Relaxed crystal structures

Ca2Ga(CN2)2N (Pmmn), relaxed in r2SCAN:
{"group": "Pmmn", "origin": 2, "cell": {"a": 3.419, "b": 15.157, "c": 5.125}, "sites": [["Ca", "4e", 0.25, 0.6128, 0.0704], ["Ga", "2a", 0.25, 0.25, 0.353], ["C", "4e", 0.25, 0.0876, 0.4169], ["N", "2b", 0.25, 0.75, 0.823], ["N", "4e", 0.25, 0.0436, 0.2199], ["N", "4e", 0.25, 0.1408, 0.6026]]}

Ca2Ga(CN2)2N (Pm), relaxed in r2SCAN:
{"group": "Pm", "cell": {"a": 5.327, "b": 3.39, "c": 14.779, "beta": 93.66}, "sites": [["Ca", "1a", 0.998, 0, 0.98], ["C", "1b", 0.4843, 0.5, -0.0025], ["N", "1b", 0.2919, 0.5, 0.037], ["N", "1b", 0.6786, 0.5, 0.9568], ["Ca", "1b", 0.2216, 0.5, 0.1963], ["C", "1a", 0.7284, 0, 0.1892], ["N", "1a", 0.5379, 0, 0.2318], ["N", "1a", 0.9198, 0, 0.1474], ["Ca", "1a", 0.5043, 0, 0.3957], ["C", "1b", -0.002, 0.5, 0.4033], ["N", "1b", 0.8074, 0.5, 0.4456], ["N", "1b", 0.1873, 0.5, 0.3601], ["Ca", "1b", 0.7288, 0.5, 0.6119], ["C", "1a", 0.2371, 0, 0.5939], ["N", "1a", 0.0501, 0, 0.6392], ["N", "1a", 0.4284, 0, 0.5536], ["Ga", "1a", 0.1868, 0, 0.7765], ["N", "1a", 0.5472, 0, 0.7721], ["Ga", "1b", 0.686, 0.5, 0.8183], ["N", "1b", 0.0499, 0.5, 0.8213]]}

Ca2Ga(CN2)2N (R3m), relaxed in r2SCAN:
{"group": "R3m", "cell": {"a": 3.45, "c": 38.983}, "sites": [["Ca", "3a", 0, 0, 0], ["N", "3a", 0, 0, 0.3654], ["C", "3a", 0, 0, 0.397], ["N", "3a", 0, 0, 0.4281], ["Ca", "3a", 0, 0, 0.7975], ["N", "3a", 0, 0, 0.1629], ["C", "3a", 0, 0, 0.1945], ["N", "3a", 0, 0, 0.2252], ["Ga", "3a", 0, 0, 0.2716], ["N", "3a", 0, 0, 0.6244]]}

Ca2Ga(CN2)2N (Cm), relaxed in r2SCAN:
{"group": "Cm", "cell": {"a": 118.137, "b": 3.465, "c": 5.259, "beta": 93.13}, "sites": [["Ca", "2a", 0.998, 0, 0], ["C", "2a", 0.0002, 0.5, 0.4804], ["N", "2a", 0.0054, 0.5, 0.2889], ["N", "2a", 0.9949, 0.5, 0.6759], ["Ca", "2a", 0.0251, 0.5, 0.2067], ["C", "2a", 0.0243, 0, 0.7129], ["N", "2a", 0.0298, 0, 0.5208], ["N", "2a", 0.019, 0, 0.906], ["Ca", "2a", 0.0504, 0, 0.4677], ["C", "2a", 0.0506, 0.5, 0.9658], ["N", "2a", 0.0558, 0.5, 0.7701], ["N", "2a", 0.0455, 0.5, 0.1613], ["Ca", "2a", 0.0762, 0.5, 0.7099], ["C", "2a", 0.0761, 0, 0.2105], ["N", "2a", 0.0813, 0, 0.0157], ["N", "2a", 0.0709, 0, 0.4054], ["Ca", "2a", 0.1018, 0, 0.9579], ["C", "2a", 0.1018, 0.5, 0.4577], ["N", "2a", 0.107, 0.5, 0.2626], ["N", "2a", 0.0966, 0.5, 0.6528], ["Ca", "2a", 0.1275, 0.5, 0.2041], ["C", "2a", 0.1275, 0, 0.7042], ["N", "2a", 0.1327, 0, 0.5092], ["N", "2a", 0.1222, 0, 0.8992], ["Ca", "2a", 0.1531, 0, 0.451], ["C", "2a", 0.1531, 0.5, 0.9509], ["N", "2a", 0.1583, 0.5, 0.7559], ["N", "2a", 0.1479, 0.5, 0.146], ["Ca", "2a", 0.1788, 0.5, 0.6976], ["C", "2a", 0.1788, 0, 0.1976], ["N", "2a", 0.184, 0, 0.0026], ["N", "2a", 0.1736, 0, 0.3927], ["Ca", "2a", 0.2044, 0, 0.9445], ["C", "2a", 0.2044, 0.5, 0.4444], ["N", "2a", 0.2097, 0.5, 0.2494], ["N", "2a", 0.1992, 0.5, 0.6395], ["Ca", "2a", 0.2301, 0.5, 0.1912], ["C", "2a", 0.2301, 0, 0.6912], ["N", "2a", 0.2353, 0, 0.4962], ["N", "2a", 0.2249, 0, 0.8863], ["Ca", "2a", 0.2558, 0, 0.4382], ["C", "2a", 0.2558, 0.5, 0.9381], ["N", "2a", 0.261, 0.5, 0.7431], ["N", "2a", 0.2505, 0.5, 0.1332], ["Ca", "2a", 0.2814, 0.5, 0.6845], ["C", "2a", 0.2814, 0, 0.1847], ["N", "2a", 0.2866, 0, 0.9896], ["N", "2a", 0.2762, 0, 0.3799], ["Ca", "2a", 0.307, 0, 0.933], ["C", "2a", 0.3071, 0.5, 0.4323], ["N", "2a", 0.3123, 0.5, 0.2374], ["N", "2a", 0.3019, 0.5, 0.6271], ["Ca", "2a", 0.3328, 0.5, 0.1747], ["C", "2a", 0.3326, 0, 0.677], ["N", "2a", 0.3377, 0, 0.4815], ["N", "2a", 0.3274, 0, 0.8727], ["Ca", "2a", 0.3581, 0, 0.4384], ["C", "2a", 0.359, 0.5, 0.9313], ["N", "2a", 0.3645, 0.5, 0.7393], ["N", "2a", 0.3534, 0.5, 0.1221], ["Ca", "2a", 0.3855, 0.5, 0.6403], ["C", "2a", 0.3827, 0, 0.1538], ["N", "2a", 0.3886, 0, 0.9667], ["N", "2a", 0.3775, 0, 0.3461], ["Ga", "2a", 0.405, 0, 0.1178], ["N", "2a", 0.4044, 0, 0.4832], ["Ga", "2a", 0.4115, 0.5, 0.6062], ["N", "2a", 0.411, 0.5, 0.9864], ["Ga", "2a", 0.4269, 0.5, 0.1271], ["N", "2a", 0.4273, 0.5, 0.505], ["Ga", "2a", 0.434, 0, 0.6351], ["N", "2a", 0.4336, 0, 0.0125], ["Ga", "2a", 0.4494, 0, 0.1534], ["N", "2a", 0.4498, 0, 0.5322], ["Ga", "2a", 0.4564, 0.5, 0.664], ["N", "2a", 0.4561, 0.5, 0.0405], ["Ga", "2a", 0.4721, 0.5, 0.1796], ["N", "2a", 0.4722, 0.5, 0.5576], ["Ga", "2a", 0.4779, 0, 0.6992], ["N", "2a", 0.4789, 0, 0.0654]]}

Ca2Ga(CN2)2N (Pmn21), relaxed in r2SCAN:
{"group": "Pmn2_1", "cell": {"a": 3.366, "b": 14.521, "c": 5.384}, "sites": [["Ga", "2a", 0, 0.9819, 0.041], ["N", "2a", 0, 0.9724, 0.3989], ["Ca", "2a", 0, 0.185, 0.8182], ["C", "2a", 0, 0.7988, 0.8023], ["N", "2a", 0, 0.7579, 0.6061], ["N", "2a", 0, 0.8406, 0.0013], ["Ca", "2a", 0, 0.5952, 0.5103], ["C", "2a", 0, 0.3934, 0.5172], ["N", "2a", 0, 0.4377, 0.3224], ["N", "2a", 0, 0.3526, 0.7162]]}

Ca2Ga(CN2)2N (P21), relaxed in r2SCAN:
{"group": "P2_1", "cell": {"a": 5.824, "b": 5.154, "c": 36.205, "beta": 88.68}, "sites": [["Ga", "2a", 0.0793, -0.0171, 0.0264], ["N", "2a", 0.096, 0.3584, 0.0197], ["Ga", "2a", 0.416, 0.4873, 0.0226], ["N", "2a", 0.4014, 0.8669, 0.0228], ["Ga", "2a", 0.5763, 0, 0.0642], ["N", "2a", 0.5922, 0.3645, 0.0638], ["Ga", "2a", 0.8777, 0.5014, 0.0525], ["N", "2a", 0.8857, 0.8534, 0.0656], ["Ca", "2a", 0.7998, 0.6985, 0.1274], ["C", "2a", 0.3033, 0.7048, 0.1185], ["N", "2a", 0.1772, 0.5237, 0.1252], ["N", "2a", 0.432, 0.8966, 0.1138], ["Ca", "2a", 0.2954, 0.1916, 0.1675], ["C", "2a", 0.792, 0.1963, 0.1745], ["N", "2a", 0.907, 0.9965, 0.1743], ["N", "2a", 0.6766, 0.3953, 0.1745], ["Ca", "2a", 0.789, 0.6922, 0.2244], ["C", "2a", 0.2883, 0.6888, 0.2203], ["N", "2a", 0.1765, 0.4865, 0.221], ["N", "2a", 0.4, 0.8917, 0.2196], ["Ca", "2a", 0.2825, 0.1884, 0.271], ["C", "2a", 0.7816, 0.1906, 0.2738], ["N", "2a", 0.8934, 0.9884, 0.2739], ["N", "2a", 0.6696, 0.3925, 0.2737], ["Ca", "2a", 0.7751, 0.6892, 0.3241], ["C", "2a", 0.2752, 0.6885, 0.3223], ["N", "2a", 0.1638, 0.4858, 0.3224], ["N", "2a", 0.3866, 0.8912, 0.3223], ["Ca", "2a", 0.2681, 0.1886, 0.373], ["C", "2a", 0.7679, 0.1888, 0.3742], ["N", "2a", 0.8795, 0.9864, 0.3742], ["N", "2a", 0.6562, 0.3911, 0.3742], ["Ca", "2a", 0.7607, 0.6886, 0.4247], ["C", "2a", 0.2609, 0.6886, 0.4238], ["N", "2a", 0.1495, 0.486, 0.4238], ["N", "2a", 0.3723, 0.8912, 0.4238], ["Ca", "2a", 0.2537, 0.1886, 0.4743], ["C", "2a", 0.7536, 0.1886, 0.4751], ["N", "2a", 0.8651, 0.9861, 0.4751], ["N", "2a", 0.6421, 0.3911, 0.4751]]}

Ca2Ga(CN2)2N (P1), relaxed in r2SCAN:
{"group": "P1", "cell": {"a": 5.043, "b": 4.858, "c": 6.848, "alpha": 109.33, "beta": 80.52, "gamma": 119.66}, "sites": [["Ga", "1a", 0.029, 0.058, 0.087], ["C", "1a", 0.3766, 0.7136, 0.0471], ["N", "1a", 0.3842, 0.4595, 0.085], ["N", "1a", 0.6416, 0.9823, 0.0246], ["N", "1a", 0.0991, 0.6928, 0.0277], ["Ca", "1a", 0.7474, 0.4987, 0.2991], ["Ca", "1a", 0.6789, 0.2731, 0.8003], ["N", "1a", 0.9194, 0.1349, 0.4283], ["C", "1a", 0.1712, 0.2525, 0.5108], ["N", "1a", 0.4173, 0.3647, 0.5865]]}

Ca2Ga(CN2)2N (P21), relaxed in r2SCAN:
{"group": "P2_1", "cell": {"a": 3.369, "b": 5.383, "c": 14.533, "beta": 91.53}, "sites": [["Ga", "2a", 0.2401, 0.541, 0.0179], ["N", "2a", 0.2651, 0.8987, 0.0274], ["Ca", "2a", 0.7147, 0.8188, 0.1854], ["C", "2a", 0.2205, 0.3033, 0.2011], ["N", "2a", 0.2188, 0.107, 0.242], ["N", "2a", 0.2215, 0.5023, 0.1594], ["Ca", "2a", 0.2391, 0.0112, 0.4048], ["C", "2a", 0.7377, 0.518, 0.3935], ["N", "2a", 0.7427, 0.323, 0.4378], ["N", "2a", 0.7332, 0.7171, 0.3528]]}

Ca2Ga(CN2)2N (Cmc21), relaxed in r2SCAN:
{"group": "Cmc2_1", "cell": {"a": 3.463, "b": 117.633, "c": 5.271}, "sites": [["Ga", "4a", 0, 0.0077, 0.6001], ["N", "4a", 0, 0.0081, 0.9781], ["Ga", "4a", 0, 0.5147, 0.102], ["N", "4a", 0, 0.5145, 0.4785], ["Ga", "4a", 0, 0.5305, 0.5985], ["N", "4a", 0, 0.5306, 0.9759], ["Ga", "4a", 0, 0.0363, 0.111], ["N", "4a", 0, 0.0373, 0.4754], ["Ca", "4a", 0, 0.5564, 0.3871], ["C", "4a", 0, 0.0586, 0.8651], ["N", "4a", 0, 0.0638, 0.6672], ["N", "4a", 0, 0.0534, 0.0669], ["Ca", "4a", 0, 0.0836, 0.5626], ["C", "4a", 0, 0.5828, 0.0696], ["N", "4a", 0, 0.5883, 0.8707], ["N", "4a", 0, 0.5775, 0.2693], ["Ca", "4a", 0, 0.6089, 0.7939], ["C", "4a", 0, 0.1092, 0.2917], ["N", "4a", 0, 0.1143, 0.0895], ["N", "4a", 0, 0.104, 0.4936], ["Ca", "4a", 0, 0.1348, 0.006], ["C", "4a", 0, 0.6347, 0.5068], ["N", "4a", 0, 0.6399, 0.3054], ["N", "4a", 0, 0.6295, 0.7082], ["Ca", "4a", 0, 0.6604, 0.2246], ["C", "4a", 0, 0.1605, 0.7242], ["N", "4a", 0, 0.1656, 0.5226], ["N", "4a", 0, 0.1553, 0.9258], ["Ca", "4a", 0, 0.1862, 0.4398], ["C", "4a", 0, 0.6861, 0.9404], ["N", "4a", 0, 0.6913, 0.7388], ["N", "4a", 0, 0.6809, 0.1421], ["Ca", "4a", 0, 0.7118, 0.6601], ["C", "4a", 0, 0.212, 0.1586], ["N", "4a", 0, 0.2172, 0.9578], ["N", "4a", 0, 0.2067, 0.3591], ["Ca", "4a", 0, 0.2378, 0.8679], ["C", "4a", 0, 0.7372, 0.369], ["N", "4a", 0, 0.7427, 0.1709], ["N", "4a", 0, 0.732, 0.5712]]}

Ca2Ga(CN2)2N (P3), relaxed in r2SCAN:
{"group": "P3", "cell": {"a": 6.513, "c": 30.381}, "sites": [["N", "1b", "1/3", "2/3", 0], ["N", "3d", 0.8304, 0.6664, 0.0068], ["Ga", "1c", "2/3", "1/3", 0.0277], ["Ga", "3d", 0.1736, 0.3317, 0.0282], ["N", "1c", "2/3", "1/3", 0.0925], ["N", "3d", 0.1689, 0.3344, 0.0922], ["Ga", "1b", "1/3", "2/3", 0.1112], ["Ga", "3d", 0.8313, 0.6654, 0.1118], ["N", "1b", "1/3", "2/3", 0.1726], ["N", "3d", 0.8291, 0.6681, 0.1736], ["C", "1b", "1/3", "2/3", 0.2113], ["C", "3d", 0.8437, 0.6656, 0.2124], ["N", "1b", "1/3", "2/3", 0.2524], ["N", "3d", 0.8575, 0.665, 0.2535], ["Ca", "1a", 0, 0, 0.296], ["Ca", "3d", 0.4691, -0.0093, 0.2931], ["N", "3d", 0.2095, 0.3328, 0.3446], ["C", "3d", 0.2708, 0.333, 0.3826], ["N", "3d", 0.3307, 0.3331, 0.4211], ["Ca", "3d", 0.3361, 0.0027, 0.4604], ["N", "1a", 0, 0, 0.5009], ["N", "1b", "1/3", "2/3", 0.5008], ["N", "1c", "2/3", "1/3", 0.5008], ["C", "1a", 0, 0, 0.5413], ["C", "1b", "1/3", "2/3", 0.5412], ["C", "1c", "2/3", "1/3", 0.5412], ["N", "1a", 0, 0, 0.5818], ["N", "1b", "1/3", "2/3", 0.5818], ["N", "1c", "2/3", "1/3", 0.5817], ["Ca", "3d", 0.333, 0.3333, 0.621], ["N", "3d", 0.3335, 0.0001, 0.6615], ["C", "3d", 0.3336, -0.0002, 0.7018], ["N", "3d", 0.3337, -0.0005, 0.7423], ["Ca", "1a", 0, 0, 0.7814], ["Ca", "1b", "1/3", "2/3", 0.7818], ["Ca", "1c", "2/3", "1/3", 0.7816], ["N", "3d", 0.3327, 0.3319, 0.822], ["C", "3d", 0.331, 0.3263, 0.8624], ["N", "3d", 0.3294, 0.3211, 0.9029], ["Ca", "3d", 0.3426, -0.0122, 0.942]]}

Ca2Ga(CN2)2N (P21/m), relaxed in r2SCAN:
{"group": "P2_1/m", "cell": {"a": 5.398, "b": 3.491, "c": 29.432, "beta": 91.12}, "sites": [["Ca", "2e", 0.1151, 0.25, 0.2522], ["Ca", "2e", 0.1331, 0.25, 0.8484], ["Ca", "2e", 0.6227, 0.25, 0.0505], ["Ca", "2e", 0.6457, 0.25, 0.6454], ["Ga", "2e", 0.5843, 0.25, 0.4388], ["Ga", "2e", 0.9041, 0.25, 0.5331], ["C", "2e", 0.3673, 0.25, 0.1514], ["C", "2e", 0.3867, 0.25, 0.7474], ["C", "2e", 0.8558, 0.25, 0.3519], ["C", "2e", 0.8774, 0.25, 0.9494], ["N", "2e", 0.0613, 0.25, 0.3355], ["N", "2e", 0.0799, 0.25, 0.9313], ["N", "2e", 0.1646, 0.25, 0.1695], ["N", "2e", 0.1834, 0.25, 0.7653], ["N", "2e", 0.57, 0.25, 0.1334], ["N", "2e", 0.5898, 0.25, 0.7295], ["N", "2e", 0.5911, 0.25, 0.5617], ["N", "2e", 0.6481, 0.25, 0.368], ["N", "2e", 0.6749, 0.25, 0.9676], ["N", "2e", 0.9118, 0.25, 0.4643]]}

Ca2Ga(CN2)2N (P21/m), relaxed in r2SCAN:
{"group": "P2_1/m", "cell": {"a": 5.38, "b": 3.506, "c": 58.927, "beta": 91.39}, "sites": [["Ga", "2e", 0.6023, 0.25, 0.0165], ["N", "2e", 0.4234, 0.75, 0.0178], ["Ga", "2e", 0.1062, 0.75, 0.0314], ["N", "2e", 0.9265, 0.25, 0.03], ["Ga", "2e", 0.9175, 0.25, 0.0644], ["N", "2e", 0.1015, 0.75, 0.0657], ["Ga", "2e", 0.4301, 0.75, 0.0785], ["N", "2e", 0.6053, 0.25, 0.0789], ["Ca", "2e", 0.6616, 0.25, 0.1206], ["C", "2e", 0.1599, 0.75, 0.122], ["N", "2e", 0.9546, 0.75, 0.1303], ["N", "2e", 0.3675, 0.75, 0.1138], ["Ca", "2e", 0.9007, 0.75, 0.1718], ["C", "2e", 0.4027, 0.25, 0.1716], ["N", "2e", 0.1996, 0.25, 0.1807], ["N", "2e", 0.6054, 0.25, 0.1626], ["Ca", "2e", 0.1495, 0.25, 0.2221], ["C", "2e", 0.6492, 0.75, 0.2222], ["N", "2e", 0.4468, 0.75, 0.2313], ["N", "2e", 0.8516, 0.75, 0.2131], ["Ca", "2e", 0.3944, 0.75, 0.2727], ["C", "2e", 0.8946, 0.25, 0.2726], ["N", "2e", 0.6924, 0.25, 0.2818], ["N", "2e", 0.0967, 0.25, 0.2635], ["Ca", "2e", 0.6402, 0.25, 0.3232], ["C", "2e", 0.1401, 0.75, 0.3232], ["N", "2e", 0.9379, 0.75, 0.3323], ["N", "2e", 0.3423, 0.75, 0.314], ["Ca", "2e", 0.8856, 0.75, 0.3737], ["C", "2e", 0.3856, 0.25, 0.3737], ["N", "2e", 0.1835, 0.25, 0.3829], ["N", "2e", 0.5878, 0.25, 0.3645], ["Ca", "2e", 0.1314, 0.25, 0.4242], ["C", "2e", 0.6314, 0.75, 0.4242], ["N", "2e", 0.4292, 0.75, 0.4334], ["N", "2e", 0.8335, 0.75, 0.415], ["Ca", "2e", 0.3772, 0.75, 0.4747], ["C", "2e", 0.8772, 0.25, 0.4747], ["N", "2e", 0.675, 0.25, 0.4839], ["N", "2e", 0.0793, 0.25, 0.4656]]}
